Relaxed structures from a DFT study of these cases:
- an O vacancy with added N near the interface of amorphous Al2O3 on amorphous InGaZnO4
- an O vacancy near the interface of amorphous Al2O3 on amorphous InGaZnO4

They can include metastable forms and reference structures, such as a clean host or a free molecule. Learned potentials proposed many of the starting structures, and made any amorphous part.

A periodic cell (Al52Ga20In20NO157Zn20, charge +1), relaxed in r2SCAN:
270
Lattice="11 0 0 0 11 0 0 0 25.6374" pbc="T T T"
O 7.612 9.478 0.237
O 0.313 9.917 0.241
Ga 8.312 3.736 0.311
In 2.595 3.945 0.49
Zn 6.961 0.245 0.694
Zn 3.588 0.533 0.696
O 5.737 7.165 0.656
Ga 5.716 5.283 1.088
O 8.999 5.311 1.075
In 3.612 7.504 1.088
O 1.427 7.716 1.138
In 9.448 9.097 1.079
O 5.896 3.225 1.184
In 10.982 6.138 1.168
O 3.862 5.377 1.326
O 3.112 2.201 1.633
O 9.087 2.66 1.628
Zn 10.991 2.884 1.644
O 3.379 9.794 1.588
O 0.417 0.965 1.758
Zn 1.503 9.639 1.847
O 0.945 4.456 2.168
O 5.832 0.283 2.34
O 9.662 7.521 2.53
O 8.823 10.578 2.526
Ga 5.827 2.104 2.581
O 6.418 5.541 2.88
Zn 8.465 5.789 2.929
Ga 10.4 0.299 3.131
O 4.348 7.692 3.095
Ga 2.87 2.012 3.426
Zn 8.866 2.833 3.537
O 0.421 9.706 3.489
In 4.325 9.877 3.477
O 1.077 6.698 3.684
O 7.164 2.061 3.864
O 4.617 2.678 3.888
Zn 4.999 4.689 3.982
Ga 1.341 4.853 3.957
Ga 10.757 7.955 3.964
O 2.934 0.342 4.136
O 9.344 4.536 4.234
Zn 2.898 7.106 4.248
In 7.447 10.916 4.228
O 1.65 2.982 4.348
In 6.077 7.324 4.31
O 10.097 1.442 4.537
O 6.071 9.394 4.469
O 3.208 5.175 4.551
O 7.963 6.908 5.031
Zn 1.625 10.173 5.011
O 2.982 8.82 5.109
Ga 5.721 2.386 5.511
Zn 0.104 2.885 5.627
O 6.165 4.207 5.557
O 8.805 10.088 5.622
O 10.688 8.094 5.761
O 0.819 4.861 5.862
In 8.292 4.988 5.944
O 6.632 0.898 6.023
O 5.077 6.784 6.119
In 2.769 4.004 6.33
O 4.114 2.291 6.545
In 9.799 0.514 6.716
Zn 0.302 6.491 6.713
In 8.715 8.231 6.658
O 0.867 10.717 6.716
In 3.898 8.27 6.907
O 9.687 2.628 7.05
Zn 2.727 0.871 7.051
O 1.469 2.501 7.149
O 4.157 10.361 7.326
Zn 5.619 5.325 7.355
O 9.426 6.238 7.371
O 1.77 7.601 7.581
In 6.354 10.814 7.749
O 7.424 4.445 7.78
O 6.997 8.782 7.785
Ga 0.812 9.206 7.819
O 3.939 4.473 8.009
O 8.403 0.41 8.36
O 10.105 8.893 8.45
In 8.034 2.565 8.517
Ga 4.32 2.683 8.512
O 6.01 1.92 8.634
In 0.219 3.094 8.734
O 3.262 1.156 9.046
Zn 8.508 5.539 9.007
O 4.157 8.259 9.007
Ga 3.814 10.156 9.234
O 5.881 5.993 9.268
O 1.898 9.734 9.293
O 10.885 1.115 9.367
O 9.439 3.87 9.624
Zn 2.245 7.554 9.554
In 6.273 8.049 9.582
Zn 1.586 0.544 9.947
O 5.595 10.439 9.853
O 1.583 3.976 10.023
Ga 9.938 7.94 10.053
O 8.305 7.04 10.219
Ga 4.634 5.226 10.35
In 9.322 0.221 10.369
O 4.439 3.363 10.395
O 0.468 7.009 10.429
Zn 5.952 1.427 10.544
O 7.911 1.769 10.646
O 3.145 6.353 10.783
Ga 2.752 3.062 11.167
O 9.692 9.386 11.237
O 2.138 1.398 11.582
In 9.155 3.108 11.647
O 3.361 9.318 11.621
In 1.123 5.405 11.657
O 5.876 8.271 11.657
Zn 7.375 6.393 12.038
Ga 4.211 7.437 11.979
O 5.315 5.791 12.083
Zn 5.208 10.117 12.056
O 5.245 1.045 12.244
O 10.981 3.664 12.318
O 10.084 1.039 12.396
O 8.031 4.616 12.477
O 2.716 4.212 12.604
Ga 0.878 1.248 12.859
Ga 9.687 8.966 13.037
Ga 2.136 9.101 12.99
O 8.208 7.832 13.213
O 0.416 8.315 13.423
Zn 4.34 4.696 13.469
O 3.118 7.542 13.471
Ga 5.959 1.794 13.722
O 0.362 5.688 13.681
O 1.538 10.703 13.751
O 7.782 2.067 13.882
O 5.829 3.62 14.016
O 6.016 10.028 14.013
Al 0.02 4.004 14.112
Al 7.655 4.011 14.103
Ga 6.848 8.407 14.301
O 0.681 2.272 14.354
O 9.459 10.107 14.474
In 9.513 1.229 14.694
Al 0.445 7.056 14.737
O 9.382 3.7 14.846
O 7.375 5.551 15.044
O 5.473 7.446 15.013
O 3.376 9.498 15.164
O 5.031 1.272 15.275
O 4.007 5.624 15.292
Al 3.614 7.497 15.26
Al 4.877 10.497 15.272
Al 1.878 10.445 15.5
O 1.898 6.831 15.679
O 3.001 3.341 15.771
O 10.02 7.408 15.759
O 0.658 4.227 15.935
Al 5.729 5.797 15.878
Al 2.399 5.04 16.015
O 7.836 8.325 16.005
Al 1.38 2.466 16.086
Al 9.715 9.27 16.07
Al 8.43 6.525 16.174
O 2.224 0.927 16.288
Al 4.551 2.715 16.349
O 0.498 9.672 16.312
O 10.544 1.865 16.565
Al 9.78 3.542 16.682
O 5.676 4.088 16.744
O 5.471 9.859 16.802
N 8.551 10.636 16.861
O 8.023 2.734 17.172
O 8.957 5.088 17.159
O 3.89 7.604 17.241
Al 7.133 9.45 17.19
O 6.806 6.272 17.354
Al 7.243 4.322 17.583
O 2.457 5.192 17.792
O 2.793 10.122 17.798
Al 7.997 1.134 17.867
O 4.314 1.879 17.89
Al 4.229 9.191 17.881
O 1.575 2.568 18.041
Al 1.021 9.584 18.05
Al 2.662 0.99 18.148
Al 2.699 6.841 18.312
O 10.345 3.51 18.496
O 1.347 7.928 18.52
O 10.206 9.13 18.611
O 6.547 0.478 18.659
Al 10.943 1.798 18.661
Al 1.172 4.28 18.677
O 6.954 8.666 18.733
O 0.894 0.203 18.82
O 9.36 0.919 18.965
O 0.136 5.723 18.95
Al 7.215 6.878 19.019
Al 9.44 5.019 19.208
O 8.95 6.826 19.23
Al 10.7 7.434 19.248
O 7.52 4.627 19.322
Al 5.134 1.494 19.454
O 4.64 9.28 19.654
Al 9.512 10.322 19.736
O 3.368 0.871 19.898
O 3.47 6.727 19.916
Al 6.421 9.977 19.943
O 6.003 6.412 20.239
O 1.932 4.219 20.343
O 5.997 2.777 20.445
O 0.519 1.917 20.451
O 8.038 10.243 20.627
Al 1.03 0.195 20.727
Al 6.221 4.623 20.728
Al 4.877 7.73 20.759
O 2.107 9.739 20.845
O 5.581 0.343 20.894
O 9.774 4.713 20.947
Al 2.983 5.469 21.042
O 0.115 7.479 20.989
Al 3.785 10.451 20.96
O 10.514 10.355 21.126
Al 1.356 2.99 21.501
O 6.265 8.759 21.485
O 4.428 4.596 21.611
Al 6.62 1.66 21.827
Al 0.062 5.768 21.807
Al 1.688 8.176 21.777
O 3.652 8.226 22.011
O 1.835 6.285 22.117
Al 7.637 9.608 22.224
O 8.287 2.333 22.252
O 7.211 4.867 22.275
Al 8.88 4.177 22.388
O 1.064 0.48 22.541
O 2.753 2.468 22.513
O 0.476 3.981 22.634
O 3.901 10.916 22.773
Al 4.197 3.403 22.914
Al 10.666 10.251 22.907
O 7.002 0.102 23.044
O 9.116 9.076 23.041
O 5.649 2.414 23.131
O 9.822 5.939 23.103
Al 2.525 0.87 23.328
O 0.814 8.852 23.284
O 5.061 6.432 23.577
Al 4.184 7.901 23.645
Al 6.613 5.753 23.703
Al 9.318 7.452 23.795
Al 5.372 10.821 23.772
Al 8.735 1.72 23.876
O 10.04 0.539 24.191
O 9.338 3.538 24.195
O 7.611 7.161 24.2
Al 0.122 3.945 24.331
O 5.4 9.112 24.266
O 4.098 3.499 24.685
O 2.866 8.031 24.77
O 2.183 0.548 24.984
Al 5.745 2.656 25.024
Al 1.084 8.388 25.026
O 6.718 4.593 25.084
O 5.221 0.822 25.237
O 7.536 1.948 25.187
O 1.027 5.158 25.207
Al 6.599 8.213 25.224
O 10.306 7.662 25.253
O 0.602 2.586 25.352
Al 0.478 0.752 25.521

A periodic cell (Al52Ga20In20NO157Zn20, charge -1), relaxed in r2SCAN:
270
Lattice="11 0 0 0 11 0 0 0 25.6374" pbc="T T T"
O 7.625 9.484 0.243
O 0.335 9.925 0.243
Ga 8.327 3.743 0.312
In 2.607 3.944 0.474
Zn 6.942 0.249 0.65
Zn 3.655 0.521 0.712
O 5.76 7.164 0.655
Ga 5.729 5.282 1.094
O 9.003 5.321 1.077
In 3.626 7.503 1.082
O 1.437 7.711 1.13
In 9.463 9.101 1.094
O 5.917 3.232 1.181
In 10.986 6.142 1.167
O 3.872 5.38 1.31
O 3.127 2.211 1.61
O 9.098 2.651 1.606
Zn 10.995 2.884 1.641
O 3.398 9.752 1.553
O 0.445 0.971 1.752
Zn 1.529 9.636 1.845
O 5.696 0.302 2.191
O 0.946 4.455 2.161
O 9.687 7.512 2.539
Ga 5.832 2.083 2.566
O 8.863 10.545 2.567
O 6.428 5.534 2.885
Zn 8.477 5.775 2.942
Ga 10.442 0.298 3.132
O 4.379 7.684 3.089
Ga 2.883 1.998 3.399
In 4.393 9.874 3.425
Zn 8.855 2.811 3.517
O 0.458 9.697 3.488
O 1.121 6.696 3.673
O 7.181 1.959 3.817
O 4.628 2.651 3.878
Ga 1.362 4.842 3.941
O 2.957 0.305 4.048
Zn 5.029 4.666 4.011
Ga 10.797 7.944 3.965
O 9.307 4.508 4.243
O 1.663 2.956 4.332
Zn 2.942 7.092 4.261
In 6.099 7.319 4.314
In 7.577 10.911 4.342
O 6.176 9.394 4.355
O 10.088 1.451 4.499
O 3.221 5.152 4.539
Zn 1.692 10.155 4.991
O 7.971 6.889 5.055
O 3.051 8.808 5.111
Ga 5.669 2.336 5.531
Zn 0.053 2.854 5.599
O 6.172 4.133 5.552
O 0.796 4.824 5.813
O 10.703 8.056 5.756
O 8.895 10.116 5.752
O 6.566 0.84 6.021
In 8.267 4.949 5.971
O 5.09 6.76 6.111
In 2.732 3.939 6.292
O 4.052 2.225 6.527
Zn 0.296 6.439 6.702
In 8.731 8.205 6.684
O 0.943 10.654 6.702
In 9.897 0.481 6.946
In 3.915 8.238 6.933
O 9.629 2.608 7.046
Zn 2.687 0.821 7.096
O 1.404 2.469 7.124
Zn 5.583 5.301 7.393
O 9.44 6.203 7.38
O 4.131 10.324 7.378
O 1.786 7.535 7.567
O 7.398 4.446 7.806
O 6.973 8.751 7.785
Ga 0.837 9.136 7.796
In 6.295 10.793 7.785
O 3.885 4.432 7.959
O 8.313 0.382 8.395
O 10.115 8.866 8.422
In 7.97 2.558 8.528
Ga 4.256 2.666 8.514
O 5.946 1.911 8.603
In 0.187 3.059 8.734
Zn 8.543 5.489 9.028
O 4.144 8.214 9.027
O 10.832 0.974 9.113
O 3.196 1.145 9.062
O 5.825 5.95 9.31
O 1.862 9.684 9.302
Ga 3.773 10.095 9.304
Zn 2.229 7.476 9.55
O 9.425 3.802 9.643
In 6.262 7.992 9.586
Zn 1.5 0.506 9.936
O 5.551 10.441 9.877
O 1.559 3.914 10.023
Ga 9.929 7.901 10.03
O 8.289 7.011 10.202
In 9.28 0.203 10.337
O 4.401 3.334 10.394
Ga 4.621 5.193 10.436
O 0.437 6.934 10.391
Zn 5.889 1.433 10.541
O 7.834 1.762 10.63
O 3.121 6.328 10.824
Ga 2.719 2.992 11.186
O 9.677 9.348 11.19
O 2.022 1.354 11.567
O 3.35 9.333 11.592
In 9.104 3.03 11.696
In 1.11 5.356 11.668
O 5.869 8.269 11.652
Ga 4.214 7.43 11.988
O 10.092 1.044 12.128
O 5.298 5.788 12.132
Zn 7.355 6.38 12.053
Zn 5.21 10.123 12.05
O 5.192 1.062 12.258
O 10.917 3.677 12.321
O 8.006 4.601 12.477
O 2.711 4.161 12.596
Ga 0.762 1.232 12.887
Ga 9.697 8.944 12.993
Ga 2.126 9.114 12.968
O 8.194 7.829 13.201
O 0.429 8.271 13.361
Zn 4.305 4.678 13.507
O 3.135 7.582 13.477
Ga 5.946 1.817 13.711
O 0.4 5.655 13.708
O 1.499 10.695 13.743
O 7.791 2.059 13.848
O 5.995 10.033 14.008
O 5.832 3.627 14.053
Al 7.657 4.035 14.119
Al 10.989 3.973 14.111
O 0.724 2.311 14.344
Ga 6.85 8.422 14.304
O 9.514 10.101 14.38
Al 0.444 7.057 14.717
O 9.357 3.73 14.876
O 7.369 5.581 15.047
O 5.473 7.471 15.032
In 9.131 1.091 15.12
O 3.347 9.524 15.17
O 5.019 1.294 15.267
O 4.003 5.646 15.309
Al 3.61 7.523 15.267
Al 4.849 10.522 15.26
Al 1.835 10.462 15.491
O 1.892 6.853 15.677
O 10.012 7.426 15.721
O 2.998 3.365 15.784
Al 5.731 5.82 15.892
O 0.638 4.235 15.973
Al 2.385 5.059 16.02
O 7.846 8.357 16.01
Al 9.651 9.316 16.014
Al 1.37 2.471 16.075
Al 8.433 6.553 16.171
O 2.217 0.935 16.289
Al 4.556 2.738 16.349
O 0.455 9.703 16.321
O 10.559 1.895 16.604
Al 9.831 3.595 16.688
N 8.469 10.773 16.724
O 5.688 4.107 16.761
O 5.438 9.903 16.793
Al 7.138 9.591 17.12
O 8.05 2.736 17.18
O 8.966 5.12 17.17
O 3.886 7.632 17.242
O 6.815 6.293 17.361
Al 7.267 4.327 17.591
O 2.456 5.222 17.795
O 2.776 10.141 17.819
Al 8.059 1.128 17.923
O 4.316 1.894 17.886
Al 4.219 9.222 17.874
Al 2.655 1.011 18.149
O 1.586 2.59 18.057
Al 0.988 9.611 18.059
Al 2.692 6.872 18.311
O 10.371 3.557 18.514
O 1.351 7.96 18.535
O 6.56 0.502 18.675
Al 10.945 1.837 18.697
Al 1.17 4.314 18.68
O 6.973 8.748 18.67
O 10.222 9.165 18.665
O 0.892 0.231 18.844
O 0.142 5.768 18.968
Al 7.224 6.979 18.982
O 9.376 1.014 19.075
Al 9.448 5.057 19.214
O 8.945 6.859 19.246
O 7.552 4.602 19.331
Al 10.703 7.478 19.283
Al 5.144 1.512 19.445
O 4.655 9.303 19.648
Al 9.542 10.389 19.75
O 3.384 0.887 19.899
O 3.487 6.754 19.907
Al 6.444 10.013 19.917
O 6.032 6.447 20.204
O 1.957 4.251 20.343
O 5.998 2.799 20.441
O 0.561 1.946 20.481
O 8.057 10.254 20.62
Al 1.044 0.222 20.747
Al 6.257 4.651 20.701
Al 4.895 7.754 20.741
O 5.597 0.362 20.9
O 2.116 9.758 20.861
O 9.793 4.743 20.955
Al 3.001 5.504 21.04
O 0.109 7.511 21.024
Al 3.797 10.464 20.951
O 10.523 10.4 21.159
Al 1.396 3.027 21.505
O 6.286 8.772 21.472
O 4.453 4.633 21.601
Al 6.637 1.684 21.81
Al 0.084 5.805 21.802
Al 1.686 8.187 21.776
O 3.676 8.24 22.004
O 1.863 6.306 22.128
O 8.304 2.352 22.249
Al 7.661 9.62 22.207
O 7.232 4.892 22.265
Al 8.9 4.195 22.383
O 2.787 2.488 22.516
O 1.091 0.493 22.572
O 0.504 4.002 22.637
O 3.915 10.924 22.763
Al 4.228 3.435 22.899
Al 10.686 10.268 22.924
O 7.027 0.113 23.036
O 9.127 9.09 23.05
O 5.68 2.454 23.114
O 9.848 5.949 23.118
Al 2.557 0.889 23.341
O 0.827 8.866 23.298
O 5.081 6.442 23.586
Al 4.197 7.907 23.637
Al 6.633 5.762 23.7
Al 5.392 10.822 23.74
Al 9.336 7.466 23.793
Al 8.751 1.73 23.87
O 10.056 0.553 24.203
O 9.356 3.547 24.193
O 7.63 7.168 24.199
Al 0.136 3.96 24.326
O 5.417 9.119 24.262
O 4.122 3.526 24.672
O 2.88 8.029 24.763
O 2.224 0.562 25
Al 5.765 2.675 25.006
Al 1.1 8.393 25.029
O 6.736 4.597 25.075
O 5.228 0.847 25.176
O 7.547 1.956 25.174
O 1.038 5.17 25.209
Al 6.615 8.217 25.222
O 0.628 2.598 25.345
O 10.312 7.676 25.26
Al 0.514 0.761 25.522

A periodic cell (Al52Ga20In20NO157Zn20, charge +1), relaxed in r2SCAN:
270
Lattice="11 0 0 0 11 0 0 0 25.6374" pbc="T T T"
O 7.59 9.48 0.25
Ga 8.288 3.736 0.319
O 0.29 9.918 0.258
In 2.58 3.947 0.51
Zn 6.916 0.24 0.671
Zn 3.571 0.532 0.692
O 5.721 7.178 0.673
Ga 5.703 5.292 1.1
O 8.982 5.307 1.092
In 3.591 7.51 1.087
O 1.403 7.714 1.134
In 9.426 9.093 1.096
O 5.883 3.221 1.193
In 10.963 6.137 1.164
O 3.849 5.383 1.335
O 3.101 2.198 1.641
O 9.079 2.669 1.633
O 3.377 9.788 1.589
Zn 10.987 2.88 1.657
O 0.412 0.964 1.768
Zn 1.5 9.636 1.845
O 0.934 4.46 2.18
O 5.818 0.285 2.327
O 9.674 7.509 2.544
Ga 5.841 2.1 2.591
O 8.845 10.56 2.561
O 6.419 5.538 2.89
Zn 8.469 5.78 2.955
O 4.356 7.691 3.098
Ga 10.424 0.285 3.156
Ga 2.881 2.007 3.437
O 0.45 9.697 3.506
In 4.356 9.877 3.467
Zn 8.884 2.82 3.551
O 1.118 6.702 3.697
O 7.179 2.051 3.868
O 4.63 2.675 3.901
Zn 5.017 4.681 3.999
Ga 1.364 4.855 3.966
Ga 10.784 7.943 3.968
O 2.964 0.336 4.14
O 9.357 4.526 4.247
Zn 2.933 7.106 4.282
In 6.09 7.321 4.315
In 7.484 10.914 4.254
O 1.664 2.985 4.355
O 6.11 9.386 4.449
O 10.12 1.442 4.549
O 3.231 5.171 4.573
Zn 1.672 10.15 5.015
O 7.968 6.887 5.053
O 3.039 8.814 5.139
Ga 5.72 2.378 5.526
Zn 0.123 2.89 5.638
O 6.183 4.198 5.577
O 8.839 10.103 5.659
O 10.697 8.075 5.762
O 0.843 4.869 5.874
O 6.607 0.875 6.013
In 8.327 4.97 5.973
O 5.087 6.784 6.128
In 2.787 4.018 6.364
O 4.122 2.299 6.576
Zn 0.325 6.496 6.732
In 8.734 8.229 6.665
O 0.932 10.707 6.72
In 9.864 0.514 6.763
In 3.932 8.26 6.961
Zn 2.738 0.874 7.078
O 9.693 2.643 7.051
O 1.488 2.511 7.162
Zn 5.662 5.341 7.353
O 9.449 6.231 7.396
O 4.18 10.348 7.355
O 1.809 7.614 7.593
In 6.383 10.792 7.742
O 7.432 4.432 7.806
O 7.018 8.764 7.81
Ga 0.857 9.22 7.848
O 3.987 4.485 8.039
O 8.415 0.391 8.34
O 10.139 8.897 8.444
In 8.039 2.541 8.537
Ga 4.353 2.673 8.541
O 6.021 1.874 8.645
In 0.225 3.07 8.753
Zn 8.545 5.507 9.023
O 3.29 1.134 9.082
O 4.189 8.272 9.093
O 10.92 1.027 9.217
O 5.897 6.071 9.242
O 1.932 9.716 9.346
Ga 3.852 10.173 9.258
Zn 2.229 7.564 9.579
O 9.445 3.826 9.657
In 6.309 8.12 9.668
O 5.657 10.376 9.877
Zn 1.587 0.538 9.987
O 1.605 3.936 10.032
Ga 9.958 7.911 10.026
O 8.293 7.044 10.202
In 9.373 0.166 10.32
Ga 4.629 5.244 10.265
O 4.46 3.381 10.389
O 0.451 6.922 10.36
Zn 6.003 1.316 10.561
O 7.921 1.702 10.618
O 3.153 6.354 10.764
Ga 2.793 3.035 11.184
O 9.69 9.322 11.213
O 2.13 1.396 11.606
In 1.14 5.373 11.649
In 9.167 2.976 11.695
O 3.411 9.326 11.784
O 5.394 5.84 11.972
Zn 7.484 6.308 11.958
Ga 4.215 7.46 11.952
O 5.912 8.386 11.971
O 10.123 1.01 12.199
O 5.221 1.162 12.282
O 10.983 3.643 12.335
Zn 5.054 10.259 12.349
O 8.141 4.605 12.454
O 2.754 4.207 12.598
Ga 0.838 1.211 12.874
Ga 9.786 8.878 13.008
O 8.293 7.714 13.219
O 0.534 8.262 13.347
Ga 2.269 9.102 13.254
Zn 4.367 4.801 13.39
O 3.232 7.338 13.468
O 0.403 5.657 13.645
Ga 6.02 1.93 13.7
O 7.886 2.159 13.751
Ga 6.692 8.391 13.821
O 1.48 10.747 13.791
O 5.891 3.751 13.971
Al -0.001 4.001 14.125
Al 7.727 4.073 14.083
O 6.27 10.149 14.075
O 0.516 2.225 14.378
O 9.502 10.059 14.354
Al 0.553 7.04 14.667
In 9.416 1.145 14.85
O 9.372 3.828 14.913
O 7.405 5.593 15.042
O 2.971 9.207 15.082
O 5.63 7.577 15.212
O 4.081 5.65 15.294
Al 3.582 7.494 15.282
O 5.485 1.41 15.429
O 10.126 7.418 15.599
Al 1.804 10.449 15.556
O 1.927 6.74 15.694
Al 6.329 10.851 15.711
O 3.048 3.325 15.75
Al 5.767 5.693 15.831
O 0.698 4.227 15.912
Al 2.445 5.01 16.017
Al 8.635 6.546 15.981
Al 9.499 9.317 16.009
Al 1.345 2.485 16.081
O 8.006 8.245 16.221
O 2.183 0.973 16.272
O 0.28 9.829 16.342
N 8.132 10.999 16.334
Al 4.598 2.708 16.369
O 10.515 1.935 16.639
Al 9.73 3.602 16.723
O 5.709 4.082 16.747
O 5.48 9.743 16.791
Al 6.391 8.177 16.939
O 8.897 5.205 17.183
O 8.043 2.825 17.251
O 3.913 7.67 17.261
O 6.56 6.362 17.395
Al 7.232 4.364 17.617
O 2.654 10.167 17.704
Al 7.972 1.147 17.801
O 2.463 5.212 17.799
Al 4.117 9.328 17.822
O 4.266 1.901 17.89
Al 0.877 9.632 18.027
Al 2.595 1.038 18.129
O 1.537 2.61 18.052
Al 2.661 6.89 18.286
O 10.32 3.587 18.509
O 1.299 7.978 18.478
O 6.5 0.539 18.617
O 10.14 9.155 18.627
Al 10.877 1.835 18.674
Al 1.166 4.319 18.685
O 6.72 8.49 18.702
O 0.838 0.24 18.845
O 9.308 0.93 18.917
O 0.128 5.777 18.973
Al 9.436 5.084 19.246
Al 7.176 6.79 19.151
O 7.46 4.761 19.335
O 8.923 6.858 19.342
Al 10.662 7.494 19.264
Al 5.097 1.531 19.441
O 4.526 9.361 19.61
Al 9.464 10.367 19.713
Al 6.369 9.96 19.771
O 3.316 0.914 19.879
O 3.408 6.762 19.902
O 5.913 6.395 20.347
O 5.968 2.818 20.438
O 1.903 4.248 20.356
O 0.463 1.956 20.465
O 7.966 10.171 20.518
Al 0.969 0.225 20.733
Al 4.811 7.781 20.713
O 5.562 0.369 20.838
Al 6.134 4.637 20.795
O 2.063 9.779 20.866
Al 3.749 10.503 20.926
O 9.75 4.721 20.966
O 0.102 7.505 21.003
Al 2.949 5.506 21.05
O 10.436 10.406 21.131
O 6.167 8.788 21.448
Al 1.323 3.015 21.506
O 4.368 4.601 21.646
Al 6.586 1.668 21.81
Al 0.039 5.787 21.83
Al 1.666 8.207 21.789
O 3.601 8.214 22.011
O 1.8 6.304 22.137
Al 7.568 9.609 22.14
O 8.255 2.345 22.254
O 7.175 4.867 22.306
Al 8.848 4.189 22.406
O 2.709 2.47 22.525
O 1.008 0.496 22.553
O 0.451 4.003 22.648
O 3.875 10.936 22.746
Al 4.15 3.398 22.935
Al 10.604 10.264 22.904
O 6.964 0.106 22.992
O 9.043 9.086 23.003
O 5.616 2.423 23.123
O 9.779 5.962 23.102
Al 2.484 0.863 23.323
O 0.76 8.871 23.289
O 5.016 6.425 23.638
Al 4.151 7.904 23.64
Al 6.578 5.761 23.727
Al 5.345 10.822 23.743
Al 9.273 7.48 23.786
Al 8.709 1.726 23.874
O 9.999 0.535 24.207
O 9.317 3.544 24.203
O 7.576 7.167 24.209
Al 0.105 3.934 24.342
O 5.371 9.118 24.259
O 4.072 3.49 24.704
O 2.833 8.051 24.768
O 2.162 0.536 24.983
Al 5.721 2.653 25.026
Al 1.051 8.399 25.026
O 6.699 4.601 25.104
O 5.198 0.817 25.218
O 7.51 1.951 25.185
O 1.007 5.15 25.217
O 10.267 7.674 25.249
Al 6.569 8.226 25.225
O 0.582 2.576 25.36
Al 0.456 0.746 25.527
